Relaxed structures from a DFT study of a Si dangling bond (backed by two O and one Si) near the interface of SiO2 on Si0.75Ge0.25(110) strained to Si

They can include metastable forms and reference structures, such as a clean host or a free molecule. Learned potentials proposed many of the starting structures, and made any amorphous part.

A reaction's end (Ge24H8O73Si128), relaxed in r2SCAN:
233
Lattice="10.8886 0 0 0 11.5491 0 -0.1192 0.8476 31.2664" pbc="T T T"
Si 1.508 4.093 0.55
Si 1.497 0.325 0.616
Si 7.936 2.16 0.63
Si 7.97 6.079 0.629
Si 1.466 7.901 0.647
Si 2.861 6.036 0.675
Si 2.729 9.883 0.699
Si 6.634 0.216 0.849
Si 2.904 2.204 0.774
Si 6.687 4.134 0.832
Si 6.715 8.036 0.837
Si 8.077 9.937 0.801
Si 0.007 0.303 2.501
Si 9.498 2.201 2.452
Si 0.02 4.119 2.457
Si 9.498 6.025 2.461
Ge 0.018 7.951 2.565
Si 9.542 9.924 2.616
Si 4.03 6.047 2.707
Si 3.99 9.905 2.688
Si 5.351 0.247 2.779
Si 4.05 2.181 2.787
Ge 5.405 4.123 2.805
Ge 5.397 7.995 2.788
Si 1.24 0.269 4.538
Si 8.162 2.192 4.46
Si 1.287 4.158 4.488
Si 8.202 6.043 4.489
Si 6.787 0.287 4.613
Ge 2.615 2.198 4.643
Si 2.669 6.045 4.599
Si 1.3 7.942 4.605
Ge 2.646 9.9 4.63
Ge 8.186 9.902 4.597
Si 6.858 4.128 4.654
Si 6.825 7.945 4.666
Si 10.852 0.243 6.504
Ge 9.467 2.167 6.474
Ge -0.019 4.148 6.491
Si 4.082 6.04 6.5
Si 9.498 6.086 6.461
Si -0.025 7.977 6.545
Si 5.458 0.255 6.555
Ge 4.077 2.205 6.587
Si 5.471 4.142 6.55
Si 5.435 7.969 6.565
Si 4.082 9.896 6.557
Si 9.513 9.887 6.575
Ge 8.124 6.059 8.419
Ge 1.345 0.265 8.466
Si 6.791 0.263 8.484
Si 2.702 2.218 8.528
Si 8.126 2.187 8.462
Si 1.335 4.104 8.475
Si 6.775 4.099 8.488
Ge 2.718 6.047 8.468
Si 1.338 7.993 8.471
Si 6.749 8.003 8.519
Si 2.738 9.871 8.495
Si 8.146 9.895 8.492
Si 9.49 2.184 10.388
Si -0.012 4.083 10.404
Si 4.077 6.082 10.425
Ge 9.543 6.059 10.395
Si 0.018 8.015 10.426
Si 9.514 9.896 10.409
Si -0.033 11.816 10.433
Ge 5.406 11.812 10.44
Si 4.013 2.199 10.462
Ge 5.418 4.121 10.454
Si 5.43 7.984 10.474
Si 4.036 9.86 10.464
Si 8.134 2.188 12.317
Si 1.32 4.098 12.346
Ge 2.679 6.061 12.348
Si 2.68 2.184 12.391
Si 6.783 4.091 12.409
Ge 8.136 6.05 12.382
Si 1.309 8.016 12.402
Si 6.745 7.989 12.432
Si 2.709 9.896 12.414
Ge 8.163 9.895 12.382
Si 1.345 11.802 12.355
Si 6.777 11.831 12.396
Ge 9.522 2.213 14.249
Si 4.057 2.168 14.301
Si 0.009 4.148 14.291
Si 5.427 4.069 14.328
Ge 4.101 6.063 14.328
Si 9.531 6.06 14.306
Si -0.026 7.977 14.349
Ge 0.018 11.778 14.346
Si 5.419 11.823 14.317
Si 5.429 8.029 14.394
Si 4.033 9.916 14.386
Si 9.487 9.862 14.37
Si 1.457 4.094 16.148
Ge 8.083 6.049 16.201
Si 6.755 11.825 16.249
Si 2.779 2.163 16.26
Ge 8.203 2.188 16.268
Si 6.743 4.087 16.264
Si 2.728 6.03 16.261
Si 8.079 9.907 16.256
Si 1.352 11.845 16.337
Ge 1.309 7.97 16.357
Si 6.696 8.015 16.39
Si 2.713 9.92 16.375
Si 0.193 4.184 18.067
Si 9.524 5.935 18.058
Si 4.114 2.178 18.213
Si 9.666 2.321 18.179
Si 5.446 4.105 18.234
Si 4.038 5.986 18.198
Si 10.663 7.977 18.239
Si 9.408 9.969 18.166
Si 5.456 11.796 18.209
Si -0.034 11.808 18.267
Si 5.288 7.943 18.367
Si 4.005 9.974 18.38
H 3.192 2.165 19.389
O 8.627 2.75 19.389
O 8.605 5.503 19.365
O 1.064 4.309 19.479
O 6.44 11.736 19.532
O 6.387 4.108 19.597
O 3.109 5.982 19.557
O 8.521 10.094 19.557
O 0.854 11.58 19.637
O 6.087 7.671 19.806
O 3.134 10.281 19.76
Si 7.965 4.127 19.94
Si 1.914 5.329 20.417
Si 0.275 7.925 20.516
Si 7.426 10.859 20.461
Si 1.78 10.647 20.588
O 0.991 6.532 20.968
O 1.092 9.244 20.999
H 9.842 7.967 21.168
Si 6.096 8.197 21.331
O 6.642 9.721 21.305
O 8.272 4.124 21.501
O 8.097 11.889 21.51
O 2.507 4.528 21.676
O 4.614 8.238 22.004
O 1.976 11.458 21.963
O 6.969 7.219 22.306
O 3.11 2.114 22.574
O 4.965 3.996 22.576
Si 3.369 3.702 22.736
Si 7.714 0.841 22.999
O 6.62 2.022 22.989
Si 8.734 4.604 22.952
O 9.179 6.169 23.012
Si 2.106 0.989 23.159
H 0.949 7.921 23.353
O 9.987 3.733 23.455
Si 8.092 7.281 23.49
O 0.728 1.698 23.636
Si 6.096 3.418 23.598
H 0.477 7.389 23.564
Si 4.434 8.356 23.612
O 8.409 8.875 23.661
O 9.048 1.288 23.764
O 7.382 4.375 23.836
O 7.027 11.18 23.787
O 3.186 9.293 23.989
Si 10.229 2.299 24.175
O 4.114 6.879 24.217
O 2.948 4.063 24.269
O 5.808 8.949 24.25
Si 7.224 9.726 24.415
O 2.723 11.804 24.47
H 0.369 9.288 24.779
O 0.79 10.146 24.868
O 5.35 3.26 25.038
Si 2.395 10.3 24.986
O 7.826 6.855 25.052
Si 3.91 3.803 25.557
O 10.137 2.539 25.783
Si 3.624 6.702 25.756
O 2.021 6.942 25.878
O 7.591 9.934 25.976
O 10.298 7.158 26.121
O 9.079 4.886 26.332
O 4.037 5.238 26.308
Si 8.817 6.481 26.284
H 6.67 0.719 26.487
O 3.268 2.696 26.523
O 2.878 10.04 26.516
O 4.383 7.856 26.583
Si 0.809 7.042 26.938
Si 9.47 3.441 26.95
Si 6.772 10.904 27.002
O 5.315 10.281 27.213
Si 4.077 9.279 27.292
O 8.132 2.801 27.616
O 8.146 7.047 27.636
O 1.379 1.321 27.788
Si 2.654 2.295 27.949
O 0.859 5.778 27.917
O 1.016 8.324 27.883
O 10.479 3.585 28.212
O 7.486 10.902 28.453
O 9.873 12.046 28.55
O 2.177 3.644 28.717
O 9.688 9.444 28.709
O 3.741 1.496 28.848
Si 0.788 4.467 28.833
O 3.848 8.88 28.849
O 7.391 4.956 28.921
Si 7.459 3.357 28.984
Si 7.432 6.555 28.992
Si 0.546 12.139 28.96
O 5.934 2.847 29.071
O 5.924 7.148 29.08
Si 0.363 9.197 29.057
O 1.119 10.63 29.132
Si 8.942 10.83 29.096
Si 4.767 7.988 29.849
Si 4.806 2.072 29.917
O 8.312 2.911 30.302
O 8.323 6.987 30.29
O 0.67 1.349 30.389
O 0.541 4.854 30.384
O 0.483 8.521 30.518
O 3.788 6.975 30.654
O 8.875 10.917 30.703
O 5.522 0.91 30.782
H 3.558 10.748 30.829
O 4.006 3.061 30.918
O 5.514 9.003 30.859
H 5.594 5.03 30.981

A reaction's end (Ge24H8O73Si128), relaxed in r2SCAN:
233
Lattice="10.8886 0 0 0 11.5491 0 -0.1192 0.8476 31.2664" pbc="T T T"
Si 1.504 4.096 0.543
Si 1.494 0.325 0.612
Si 7.935 2.161 0.623
Si 7.97 6.079 0.625
Si 1.463 7.903 0.647
Si 2.858 6.037 0.678
Si 2.727 9.884 0.696
Si 6.632 0.216 0.842
Si 2.9 2.206 0.766
Si 6.686 4.135 0.829
Si 6.716 8.036 0.84
Si 8.076 9.938 0.802
Si 9.497 2.201 2.446
Si 0.007 0.303 2.499
Si 0.02 4.119 2.452
Si 9.499 6.024 2.457
Ge 0.018 7.951 2.566
Si 9.543 9.925 2.615
Si 4.03 6.048 2.708
Si 3.991 9.905 2.685
Si 5.35 0.248 2.773
Si 4.048 2.181 2.78
Ge 5.405 4.122 2.802
Ge 5.397 7.995 2.789
Si 1.243 0.269 4.534
Si 8.163 2.191 4.455
Si 1.289 4.157 4.483
Si 8.204 6.042 4.486
Si 6.788 0.287 4.608
Ge 2.617 2.197 4.638
Si 6.86 4.127 4.65
Si 2.671 6.045 4.599
Si 1.303 7.942 4.605
Ge 2.648 9.9 4.628
Ge 8.188 9.902 4.596
Si 6.828 7.944 4.665
Si 10.855 0.242 6.501
Ge 9.47 2.166 6.469
Ge -0.016 4.147 6.486
Si 5.475 4.141 6.547
Si 4.085 6.039 6.499
Si 9.501 6.085 6.457
Si -0.022 7.976 6.545
Si 5.462 0.254 6.551
Ge 4.081 2.204 6.582
Si 5.438 7.968 6.564
Si 4.086 9.895 6.554
Si 9.516 9.886 6.572
Ge 8.13 6.058 8.415
Ge 1.35 0.263 8.462
Si 6.797 0.261 8.48
Si 2.707 2.216 8.522
Si 8.132 2.185 8.457
Si 1.34 4.102 8.47
Si 6.781 4.098 8.484
Ge 2.722 6.046 8.467
Si 1.343 7.991 8.473
Si 6.755 8.001 8.518
Si 2.743 9.87 8.493
Si 8.152 9.893 8.49
Si 9.495 2.182 10.383
Si -0.005 4.081 10.4
Ge 5.424 4.12 10.45
Si 4.084 6.081 10.422
Ge 9.551 6.058 10.39
Si 0.027 8.013 10.433
Si 9.521 9.893 10.407
Si -0.027 11.814 10.43
Ge 5.412 11.809 10.434
Si 4.02 2.196 10.454
Si 5.437 7.982 10.473
Si 4.042 9.857 10.46
Si 8.137 2.186 12.31
Si 1.332 4.099 12.339
Ge 2.69 6.06 12.347
Si 1.355 11.798 12.35
Si 2.689 2.182 12.383
Si 6.79 4.091 12.404
Ge 8.143 6.05 12.376
Si 1.319 8.013 12.413
Si 6.75 7.985 12.433
Si 2.72 9.893 12.412
Ge 8.17 9.89 12.379
Si 6.784 11.825 12.389
Ge 9.536 2.214 14.231
Si 4.074 2.165 14.287
Si 0.016 4.15 14.278
Si 5.438 4.069 14.326
Ge 4.104 6.061 14.334
Si 9.538 6.062 14.299
Ge 0.021 11.773 14.335
Si 5.433 11.816 14.314
Si -0.013 7.974 14.368
Si 5.438 8.024 14.401
Si 4.042 9.909 14.386
Si 9.496 9.854 14.367
Si 1.457 4.082 16.136
Si 2.784 2.159 16.233
Ge 8.094 6.056 16.194
Si 6.799 11.833 16.227
Ge 8.236 2.195 16.255
Si 6.764 4.086 16.258
Si 2.716 6.023 16.259
Si 8.097 9.898 16.257
Si 1.365 11.841 16.316
Ge 1.294 7.965 16.407
Si 6.7 8.015 16.406
Si 2.711 9.914 16.369
Si 9.538 5.903 18.046
Si 0.202 4.16 18.062
Si 4.117 2.175 18.177
Si 9.687 2.287 18.179
Si 5.454 4.092 18.217
Si 4.035 5.968 18.184
Si 9.426 9.971 18.169
Si 5.492 11.823 18.163
Si 10.651 7.956 18.324
Si 4.042 10.018 18.338
Si 0.005 11.787 18.253
Si 5.243 7.947 18.362
O 8.6 5.401 19.316
H 3.206 2.149 19.361
O 8.637 2.669 19.397
O 1.055 4.308 19.481
O 8.534 10.186 19.547
O 6.419 11.769 19.526
O 6.383 4.036 19.589
O 3.12 5.947 19.553
O 0.885 11.543 19.625
O 3.267 10.452 19.742
O 5.925 7.649 19.847
Si 7.962 4.045 19.928
H 8.299 7.335 20.161
H 8.464 8.055 20.161
Si 1.929 5.302 20.422
Si 7.406 10.894 20.454
Si 0.404 7.952 20.601
Si 1.887 10.685 20.568
O 1.375 9.202 20.931
O 1.044 6.513 21.018
Si 6.02 8.225 21.348
O 6.635 9.721 21.265
O 8.263 4.089 21.491
H 10.113 8.141 21.451
O 8.06 11.912 21.521
O 2.509 4.467 21.662
O 4.551 8.332 22.033
O 1.984 11.486 21.96
O 6.857 7.236 22.35
O 3.148 2.098 22.637
O 4.962 4.015 22.588
Si 3.374 3.693 22.753
Si 8.717 4.618 22.93
Si 7.695 0.863 23.013
O 6.592 2.033 23.018
O 9.117 6.196 22.952
Si 2.095 0.997 23.175
O 9.981 3.776 23.455
Si 8.032 7.285 23.484
O 0.716 1.732 23.607
Si 6.086 3.438 23.616
Si 4.394 8.393 23.643
O 8.358 8.877 23.658
O 9.037 1.327 23.754
O 7.378 4.389 23.831
O 7.025 11.197 23.806
O 3.13 9.292 24.045
Si 10.222 2.333 24.162
O 4.108 6.899 24.225
O 2.938 4.085 24.274
O 5.762 8.995 24.283
Si 7.196 9.739 24.43
O 2.644 11.796 24.505
O 0.728 10.118 24.912
O 7.807 6.848 25.048
H 0.298 9.261 24.953
Si 2.33 10.295 25.033
O 5.343 3.3 25.059
Si 3.893 3.826 25.568
O 10.139 2.559 25.774
Si 3.595 6.72 25.756
O 1.988 6.963 25.849
O 7.572 9.937 25.99
O 10.277 7.18 26.114
O 9.078 4.899 26.335
O 3.999 5.259 26.323
Si 8.802 6.491 26.279
H 6.653 0.722 26.507
O 3.255 2.705 26.522
O 4.341 7.871 26.597
O 2.835 10.057 26.559
Si 9.466 3.451 26.946
Si 0.79 7.043 26.927
Si 6.751 10.905 27.018
O 5.29 10.289 27.224
Si 4.046 9.293 27.313
O 8.127 2.808 27.605
O 8.13 7.055 27.631
O 1.371 1.32 27.788
Si 2.644 2.295 27.947
O 0.852 5.766 27.888
O 1.002 8.314 27.889
O 10.47 3.585 28.213
O 7.471 10.897 28.466
O 9.862 12.043 28.546
O 2.169 3.643 28.719
O 9.677 9.44 28.709
O 3.735 1.496 28.843
Si 0.782 4.469 28.825
O 7.379 4.96 28.912
O 3.833 8.889 28.87
Si 7.452 3.361 28.975
Si 7.421 6.559 28.988
Si 0.536 12.137 28.958
O 5.929 2.846 29.062
O 5.914 7.155 29.078
Si 0.351 9.194 29.059
O 1.107 10.627 29.129
Si 8.932 10.827 29.097
Si 4.802 2.072 29.91
Si 4.761 7.991 29.856
O 8.307 2.916 30.293
O 8.316 6.987 30.284
O 0.66 1.345 30.387
O 0.54 4.873 30.374
O 0.474 8.52 30.522
O 3.788 6.972 30.659
O 8.877 10.916 30.705
O 5.52 0.911 30.776
H 3.555 10.75 30.826
O 4.003 3.062 30.911
O 5.512 9.004 30.865
H 5.593 5.031 30.978

A reaction's end (Ge24H8O73Si128), relaxed in r2SCAN:
233
Lattice="10.8886 0 0 0 11.5491 0 -0.1192 0.8476 31.2664" pbc="T T T"
Si 1.508 4.099 0.536
Si 1.496 0.324 0.612
Si 7.936 2.159 0.625
Si 7.97 6.077 0.625
Si 1.464 7.902 0.647
Si 2.862 6.038 0.675
Si 2.728 9.883 0.696
Si 6.634 0.214 0.845
Si 2.901 2.205 0.762
Si 6.687 4.133 0.828
Si 6.717 8.036 0.835
Si 8.079 9.937 0.8
Si 9.497 2.201 2.447
Si 0.021 4.12 2.447
Si 0.008 0.303 2.498
Si 9.498 6.024 2.457
Ge 0.018 7.951 2.566
Si 9.543 9.925 2.615
Si 4.03 6.049 2.707
Si 3.991 9.905 2.685
Si 5.349 0.249 2.773
Si 4.046 2.183 2.779
Ge 5.404 4.123 2.801
Ge 5.398 7.996 2.785
Si 1.241 0.27 4.535
Si 8.162 2.193 4.457
Si 1.287 4.159 4.481
Si 8.202 6.043 4.486
Si 6.786 0.289 4.608
Ge 2.615 2.199 4.638
Si 2.669 6.046 4.597
Si 1.301 7.943 4.604
Ge 2.646 9.901 4.627
Ge 8.186 9.904 4.595
Si 6.857 4.129 4.65
Si 6.826 7.946 4.663
Si 10.852 0.245 6.502
Ge 9.467 2.169 6.471
Ge -0.019 4.15 6.485
Si 5.471 4.143 6.548
Si 4.082 6.042 6.498
Si 9.497 6.087 6.458
Si -0.026 7.979 6.543
Si 5.458 0.257 6.551
Ge 4.077 2.207 6.583
Si 5.435 7.971 6.562
Si 4.082 9.898 6.554
Si 9.512 9.889 6.573
Ge 8.124 6.061 8.417
Ge 1.345 0.267 8.464
Si 6.791 0.265 8.48
Si 2.702 2.22 8.524
Si 8.126 2.189 8.459
Si 1.335 4.106 8.471
Si 6.775 4.101 8.486
Ge 2.718 6.049 8.467
Si 1.337 7.994 8.47
Si 6.75 8.005 8.517
Si 2.738 9.873 8.492
Si 8.147 9.897 8.491
Si 9.489 2.187 10.385
Si -0.011 4.085 10.401
Si 4.078 6.084 10.424
Ge 9.543 6.061 10.393
Si 0.018 8.017 10.426
Si 9.514 9.899 10.409
Si -0.034 11.819 10.432
Ge 5.406 11.814 10.434
Si 4.012 2.2 10.458
Ge 5.418 4.123 10.453
Si 5.431 7.986 10.471
Si 4.036 9.862 10.461
Si 8.134 2.191 12.314
Si 1.321 4.101 12.343
Ge 2.68 6.063 12.349
Si 2.68 2.187 12.389
Si 6.782 4.093 12.408
Ge 8.135 6.052 12.381
Si 1.31 8.018 12.402
Si 6.745 7.991 12.43
Si 2.709 9.898 12.41
Ge 8.163 9.898 12.383
Si 1.345 11.804 12.355
Si 6.777 11.833 12.39
Ge 9.524 2.218 14.244
Si 4.057 2.171 14.299
Si 5.428 4.071 14.33
Si 0.011 4.153 14.288
Ge 4.101 6.065 14.331
Si 9.529 6.062 14.306
Ge 0.017 11.78 14.345
Si 5.42 11.824 14.31
Si -0.027 7.978 14.35
Si 5.429 8.031 14.392
Si 4.033 9.917 14.382
Si 9.488 9.863 14.374
Si 1.455 4.099 16.148
Ge 8.084 6.051 16.202
Si 6.768 11.83 16.232
Si 2.776 2.168 16.256
Ge 8.211 2.194 16.265
Si 6.744 4.089 16.269
Si 2.728 6.034 16.266
Si 8.084 9.907 16.264
Si 1.353 11.847 16.336
Ge 1.301 7.97 16.364
Si 6.696 8.016 16.388
Si 2.707 9.919 16.368
Si 0.191 4.187 18.069
Si 9.52 5.935 18.065
Si 4.114 2.178 18.204
Si 9.671 2.318 18.18
Si 5.443 4.107 18.239
Si 4.034 5.989 18.207
Si 9.409 9.972 18.181
Si 5.459 11.801 18.175
Si 10.661 7.973 18.259
Si -0.025 11.804 18.271
Si 5.288 7.946 18.363
Si 4.017 9.982 18.354
H 3.196 2.152 19.383
O 8.623 2.746 19.383
O 8.599 5.498 19.369
O 1.058 4.318 19.482
O 6.427 11.727 19.505
O 6.383 4.102 19.604
O 3.099 5.991 19.564
O 8.532 10.122 19.577
O 0.863 11.562 19.639
O 3.182 10.33 19.745
O 6.09 7.686 19.803
Si 7.963 4.119 19.943
Si 1.911 5.327 20.428
Si 0.315 7.928 20.531
Si 7.412 10.879 20.459
Si 1.821 10.649 20.579
O 0.993 6.523 21.007
O 1.199 9.213 20.973
H 9.899 8.025 21.215
Si 6.096 8.209 21.329
O 6.647 9.731 21.309
O 8.276 4.109 21.503
O 8.032 11.948 21.496
O 2.508 4.508 21.672
O 4.614 8.248 22
O 2.008 11.462 21.955
O 6.963 7.223 22.302
H 10.034 10.247 22.378
O 3.121 2.112 22.607
O 4.961 4.015 22.593
H 10.36 10.88 22.574
Si 3.368 3.704 22.749
Si 8.741 4.606 22.948
Si 7.686 0.861 23.004
O 6.574 2.022 23.034
O 9.177 6.174 23.001
Si 2.106 0.984 23.161
O 10.003 3.75 23.455
Si 8.084 7.273 23.489
O 0.711 1.681 23.611
Si 6.088 3.438 23.621
Si 4.435 8.358 23.609
O 8.404 8.862 23.673
O 9.023 1.328 23.753
O 7.392 4.375 23.837
O 7.042 11.176 23.789
O 3.189 9.291 23.994
Si 10.227 2.309 24.166
O 4.121 6.879 24.214
O 5.808 8.951 24.25
O 2.934 4.075 24.275
Si 7.225 9.723 24.42
O 2.685 11.79 24.483
H 0.361 9.228 24.834
O 0.779 10.091 24.876
O 7.814 6.84 25.049
Si 2.38 10.279 24.992
O 5.346 3.31 25.065
Si 3.891 3.823 25.569
Si 3.607 6.718 25.748
O 10.145 2.539 25.777
O 2.003 6.985 25.839
O 7.584 9.93 25.982
O 10.288 7.165 26.11
O 9.084 4.885 26.329
O 3.989 5.256 26.325
Si 8.812 6.478 26.278
H 6.668 0.719 26.488
O 3.259 2.698 26.522
O 2.865 10.038 26.524
O 4.373 7.862 26.581
Si 9.475 3.44 26.946
Si 0.803 7.042 26.918
Si 6.766 10.904 27.005
O 5.306 10.287 27.213
Si 4.07 9.283 27.295
O 8.137 2.8 27.61
O 8.144 7.043 27.632
O 1.379 1.313 27.787
Si 2.652 2.287 27.948
O 0.884 5.755 27.865
O 1.005 8.305 27.892
O 10.482 3.585 28.209
O 7.479 10.901 28.456
O 9.87 12.04 28.544
O 2.179 3.633 28.723
O 9.68 9.438 28.709
O 3.744 1.488 28.842
Si 0.797 4.468 28.817
O 7.386 4.953 28.914
O 3.846 8.881 28.851
Si 7.461 3.354 28.977
Si 7.43 6.552 28.988
Si 0.543 12.131 28.957
O 5.938 2.839 29.064
O 5.923 7.148 29.076
Si 0.354 9.189 29.058
O 1.113 10.621 29.126
Si 8.937 10.827 29.094
Si 4.768 7.988 29.848
Si 4.809 2.067 29.911
O 8.314 2.912 30.297
O 8.322 6.982 30.285
O 0.665 1.34 30.386
O 0.551 4.882 30.362
O 0.474 8.519 30.523
O 3.791 6.976 30.655
O 8.876 10.918 30.702
O 5.524 0.905 30.778
H 3.556 10.746 30.825
O 4.008 3.056 30.911
O 5.518 9.004 30.856
H 5.594 5.029 30.977

A reaction's end (Ge24H8O73Si128), relaxed in HSE06:
233
Lattice="10.8886 0 0 0 11.5491 0 -0.1192 0.8476 31.2664" pbc="T T T"
Si 1.497 0.322 0.641
Si 7.934 2.167 0.65
Si 1.506 4.095 0.555
Si 7.965 6.08 0.639
Si 2.857 6.039 0.688
Si 1.464 7.903 0.667
Si 2.728 9.882 0.726
Si 2.9 2.205 0.788
Si 8.064 9.941 0.814
Si 6.627 0.224 0.864
Si 6.684 4.138 0.851
Si 6.711 8.035 0.855
Si 0.002 0.305 2.516
Si 9.496 2.203 2.466
Si 0.017 4.122 2.461
Si 9.494 6.024 2.469
Ge 0.013 7.952 2.582
Si 9.539 9.927 2.622
Si 4.025 6.048 2.719
Si 3.99 9.907 2.708
Si 5.346 0.25 2.793
Si 4.049 2.183 2.797
Ge 5.404 4.126 2.823
Ge 5.393 7.994 2.806
Si 1.236 0.269 4.547
Si 8.161 2.193 4.468
Si 1.285 4.162 4.49
Si 8.204 6.043 4.496
Si 6.786 0.29 4.621
Ge 2.611 2.199 4.649
Si 2.667 6.047 4.608
Si 1.3 7.942 4.618
Ge 2.644 9.902 4.646
Ge 8.186 9.904 4.604
Si 6.862 4.13 4.667
Si 6.828 7.943 4.678
Si 10.852 0.241 6.51
Ge 9.468 2.167 6.478
Ge -0.019 4.15 6.493
Si 4.085 6.041 6.503
Si 9.5 6.089 6.463
Si 5.462 0.255 6.561
Ge 4.08 2.206 6.59
Si 5.474 4.144 6.557
Si -0.024 7.979 6.555
Si 5.436 7.969 6.573
Si 4.087 9.896 6.566
Si 9.515 9.887 6.58
Ge 8.127 6.061 8.418
Ge 1.35 0.264 8.467
Si 6.797 0.262 8.486
Si 2.705 2.219 8.527
Si 8.128 2.186 8.464
Si 1.339 4.104 8.476
Si 6.779 4.099 8.49
Ge 2.72 6.048 8.47
Si 1.341 7.995 8.477
Si 6.752 8.005 8.524
Si 2.743 9.87 8.499
Si 8.15 9.895 8.494
Si 9.494 2.183 10.384
Si -0.006 4.08 10.402
Si 4.084 6.085 10.422
Ge 9.553 6.06 10.39
Si 0.026 8.019 10.433
Si 9.519 9.895 10.407
Si -0.03 11.815 10.431
Ge 5.409 11.81 10.437
Si 4.016 2.198 10.456
Ge 5.42 4.122 10.452
Si 5.436 7.984 10.476
Si 4.041 9.856 10.464
Si 8.136 2.188 12.307
Si 1.33 4.099 12.337
Ge 2.686 6.064 12.345
Si 1.354 11.797 12.345
Si 2.684 2.182 12.381
Si 6.79 4.092 12.402
Ge 8.143 6.051 12.374
Si 1.316 8.019 12.41
Si 6.748 7.987 12.433
Si 2.719 9.895 12.411
Ge 8.169 9.892 12.379
Si 6.783 11.828 12.39
Ge 9.538 2.215 14.224
Si 4.072 2.165 14.278
Si 5.434 4.069 14.316
Si 0.017 4.153 14.275
Ge 4.105 6.064 14.329
Si 9.541 6.065 14.293
Ge 0.022 11.772 14.329
Si 5.43 11.818 14.31
Si -0.013 7.976 14.362
Si 5.438 8.029 14.398
Si 4.041 9.912 14.381
Si 9.495 9.853 14.365
Si 1.464 4.083 16.126
Si 2.788 2.161 16.222
Ge 8.233 2.194 16.246
Si 6.765 4.085 16.238
Ge 8.09 6.059 16.18
Si 6.794 11.832 16.221
Si 2.718 6.025 16.255
Si 8.093 9.9 16.251
Si 1.371 11.843 16.304
Ge 1.292 7.967 16.4
Si 6.696 8.018 16.402
Si 2.71 9.915 16.359
Si 0.207 4.165 18.049
Si 9.538 5.903 18.029
Si 4.124 2.175 18.161
Si 9.693 2.294 18.162
Si 5.464 4.088 18.193
Si 4.043 5.96 18.174
Si 9.425 9.982 18.159
Si 0.007 11.796 18.234
Si 5.486 11.815 18.158
Si 10.639 7.959 18.309
Si 4.031 10.015 18.332
Si 5.238 7.947 18.358
H 3.214 2.16 19.343
O 8.61 5.399 19.301
O 8.656 2.673 19.388
O 1.055 4.315 19.467
O 3.143 5.913 19.547
O 8.546 10.208 19.539
O 6.413 11.755 19.516
O 6.398 4.031 19.557
O 0.883 11.564 19.607
O 3.243 10.44 19.727
O 5.925 7.657 19.84
Si 7.971 4.045 19.911
H 8.309 7.346 20.101
H 8.472 8.07 20.114
Si 1.936 5.298 20.409
Si 7.408 10.897 20.446
Si 0.393 7.947 20.582
Si 1.866 10.691 20.552
O 1.33 9.22 20.91
O 1.068 6.525 20.987
Si 6.038 8.222 21.342
O 6.652 9.715 21.251
H 10.103 8.101 21.44
O 8.258 4.092 21.474
O 8.044 11.919 21.518
O 2.493 4.469 21.662
O 1.959 11.484 21.947
O 4.576 8.325 22.038
O 6.883 7.237 22.337
O 3.103 2.094 22.622
O 4.939 3.985 22.58
Si 3.35 3.683 22.748
Si 8.698 4.605 22.92
Si 7.68 0.847 23.015
O 6.58 2.017 23.033
O 9.116 6.176 22.957
Si 2.064 0.988 23.166
O 9.945 3.746 23.452
Si 8.042 7.275 23.486
O 0.685 1.712 23.612
Si 6.066 3.425 23.61
Si 4.412 8.386 23.645
O 8.373 8.863 23.662
O 9.016 1.299 23.77
O 7.349 4.387 23.805
O 7.01 11.171 23.788
O 3.166 9.308 24.038
Si 10.195 2.314 24.169
O 4.091 6.902 24.227
O 2.926 4.072 24.27
O 5.788 8.959 24.289
Si 7.208 9.724 24.426
O 2.63 11.795 24.491
H 0.338 9.225 24.937
O 0.752 10.086 24.902
O 7.821 6.841 25.05
Si 2.349 10.292 25.025
O 5.33 3.298 25.054
Si 3.882 3.821 25.563
O 10.115 2.553 25.777
Si 3.585 6.719 25.757
O 1.982 6.963 25.865
O 7.59 9.945 25.978
O 10.277 7.163 26.141
O 9.064 4.891 26.346
O 3.988 5.255 26.311
Si 8.799 6.482 26.291
H 6.65 0.72 26.495
O 3.248 2.707 26.525
O 2.859 10.06 26.549
O 4.336 7.863 26.599
Si 0.79 7.044 26.948
Si 9.463 3.449 26.957
Si 6.764 10.904 27.006
O 5.312 10.273 27.214
Si 4.062 9.29 27.308
O 8.136 2.811 27.64
O 8.121 7.044 27.641
O 1.386 1.316 27.819
O 0.868 5.778 27.917
O 0.996 8.319 27.903
Si 2.654 2.299 27.956
O 10.485 3.597 28.205
O 7.491 10.905 28.447
O 9.879 12.041 28.574
O 2.176 3.647 28.721
O 9.684 9.445 28.737
O 3.756 1.515 28.845
Si 0.792 4.471 28.834
O 7.384 4.962 28.939
O 3.855 8.892 28.866
Si 7.463 3.367 29.007
Si 7.42 6.558 29.004
Si 0.55 12.132 28.985
O 5.943 2.854 29.099
O 5.914 7.148 29.095
Si 0.356 9.196 29.079
Si 8.937 10.832 29.108
O 1.117 10.623 29.15
Si 4.806 2.084 29.931
Si 4.763 7.992 29.864
O 8.314 2.93 30.326
O 8.309 6.989 30.301
O 0.673 1.332 30.415
O 0.552 4.859 30.385
O 0.483 8.526 30.54
O 3.78 6.985 30.668
O 8.844 10.921 30.711
O 5.513 0.924 30.802
O 3.993 3.063 30.927
O 5.514 8.997 30.878
H 3.558 10.75 30.858
H 5.589 5.029 31.003
